Relaxed surfaces of Mg3ZnN (Pm-3m)

Miller indices refer to the conventional cell with roughly a = 4.3 Å. A slab's termination, or an adsorbate's site, needn't be the most stable one. Unless it was free, the lattice is the bulk crystal's, which may come from another functional.

A (100) slab with O added as an adsorbate (12 Mg, 4 N, 1 O and 4 Zn atoms), relaxed in RPBE with the first 10 atoms held:
21
Lattice="4.3386 4.3386 0 -4.3386 4.3386 0 0 0 20.8279" pbc="T T F"
Zn 0 0 5.86
Mg -2.169 2.169 5.881
Mg 2.169 2.169 5.881
Zn 0 4.339 5.86
N -2.169 2.169 8.079
Mg 0 2.169 8.079
N 2.169 2.169 8.079
Mg -2.169 4.339 8.079
Mg 2.169 4.339 8.079
Mg 0 6.508 8.079
Zn 0 0 10.164
Mg -2.169 2.169 10.28
Mg 2.169 2.169 10.28
Zn 0 4.339 10.3
N -2.17 2.169 12.42
N 2.169 2.169 12.42
Mg 0 2.044 12.502
Mg -2.294 4.338 12.502
Mg 2.294 4.338 12.502
Mg 0 6.632 12.502
O 0 0 12.583

A (100) slab with O added as an adsorbate (12 Mg, 4 N, 1 O and 4 Zn atoms), relaxed in RPBE with the first 10 atoms held:
21
Lattice="4.3386 4.3386 0 -4.3386 4.3386 0 0 0 20.8279" pbc="T T F"
N -2.169 2.169 5.886
N 2.169 2.169 5.886
Mg 0 2.169 5.951
Mg -2.169 4.339 5.951
Mg 2.169 4.339 5.951
Mg 0 6.508 5.951
Zn 0 0 8.079
Mg -2.169 2.169 8.079
Mg 2.169 2.169 8.079
Zn 0 4.339 8.079
Mg 0 2.044 10.198
Mg -2.011 4.349 10.168
Mg 2.011 4.349 10.168
N -2.166 2.176 10.272
N 2.166 2.176 10.272
Mg 0 6.698 10.315
Mg -1.959 6.502 12.423
Mg 1.959 6.502 12.423
O 0 6.971 12.436
Zn 0 3.938 12.644
Zn 0 0.345 12.689

A (100) slab with CO added as an adsorbate (1 C, 12 Mg, 4 N, 1 O and 4 Zn atoms), relaxed in RPBE with the first 10 atoms held:
22
Lattice="4.3386 4.3386 0 -4.3386 4.3386 0 0 0 20.8279" pbc="T T F"
Zn 0 0 5.86
Mg -2.169 2.169 5.881
Mg 2.169 2.169 5.881
Zn 0 4.339 5.86
N -2.169 2.169 8.079
Mg 0 2.169 8.079
N 2.169 2.169 8.079
Mg -2.169 4.339 8.079
Mg 2.169 4.339 8.079
Mg 0 6.508 8.079
Zn 0.006 4.339 10.238
Mg 2.172 6.493 10.209
Mg 2.152 2.196 10.281
Zn -4.322 4.331 10.296
N 2.155 2.165 12.452
Mg -1.809 4.438 12.48
Mg 0.139 1.753 12.6
Mg 1.796 4.228 12.593
Mg -0.164 6.904 12.572
O -1.153 2.948 13.7
N 1.229 5.954 13.687
C 2.493 6.111 13.665

A (100) slab (12 Mg, 4 N and 4 Zn atoms), relaxed in RPBE with the first 10 atoms held:
20
Lattice="4.3386 4.3386 0 -4.3386 4.3386 0 0 0 20.8279" pbc="T T F"
Zn 0 0 5.86
Mg -2.169 2.169 5.881
Mg 2.169 2.169 5.881
Zn 0 4.339 5.86
N -2.169 2.169 8.079
Mg 0 2.169 8.079
N 2.169 2.169 8.079
Mg -2.169 4.339 8.079
Mg 2.169 4.339 8.079
Mg 0 6.508 8.079
Mg 2.168 2.168 10.257
Zn -0.002 4.337 10.264
Zn 4.337 4.337 10.264
Mg 2.168 6.507 10.257
Mg -0.003 2.167 12.399
Mg -2.172 4.337 12.399
Mg 2.167 4.337 12.399
Mg -0.003 6.506 12.399
N 2.166 2.167 12.454
N 2.166 6.506 12.453

A (100) slab with H added as an adsorbate (1 H, 12 Mg, 4 N and 4 Zn atoms), relaxed in RPBE with the first 10 atoms held:
21
Lattice="4.3386 4.3386 0 -4.3386 4.3386 0 0 0 20.8279" pbc="T T F"
Zn 0 0 5.86
Mg -2.169 2.169 5.881
Mg 2.169 2.169 5.881
Zn 0 4.339 5.86
N -2.169 2.169 8.079
Mg 0 2.169 8.079
N 2.169 2.169 8.079
Mg -2.169 4.339 8.079
Mg 2.169 4.339 8.079
Mg 0 6.508 8.079
Mg -2.168 2.168 10.176
Mg -2.168 6.507 10.269
Zn -4.337 4.337 10.355
Zn 0.001 4.338 10.354
Mg 0.019 2.167 12.445
Mg 2.171 4.32 12.445
Mg -2.167 4.354 12.446
Mg -0.015 6.506 12.446
N -2.168 6.506 12.486
N -2.167 2.167 13.073
H -2.167 2.167 14.113

A (100) slab with H added as an adsorbate (1 H, 12 Mg, 4 N and 4 Zn atoms), relaxed in RPBE with the first 10 atoms held:
21
Lattice="4.3386 4.3386 0 -4.3386 4.3386 0 0 0 20.8279" pbc="T T F"
Zn 0 0 5.86
Mg -2.169 2.169 5.881
Mg 2.169 2.169 5.881
Zn 0 4.339 5.86
N -2.169 2.169 8.079
Mg 0 2.169 8.079
N 2.169 2.169 8.079
Mg -2.169 4.339 8.079
Mg 2.169 4.339 8.079
Mg 0 6.508 8.079
Zn -0.001 0.001 10.058
Mg -2.171 2.171 10.281
Mg 2.168 2.171 10.281
Zn -0.002 4.34 10.302
Mg -0.003 2.141 12.473
N -2.172 2.172 12.456
N 2.166 2.172 12.457
Mg -2.203 4.341 12.474
Mg 2.197 4.342 12.473
Mg -0.003 6.542 12.474
H -0.004 0.004 12.97
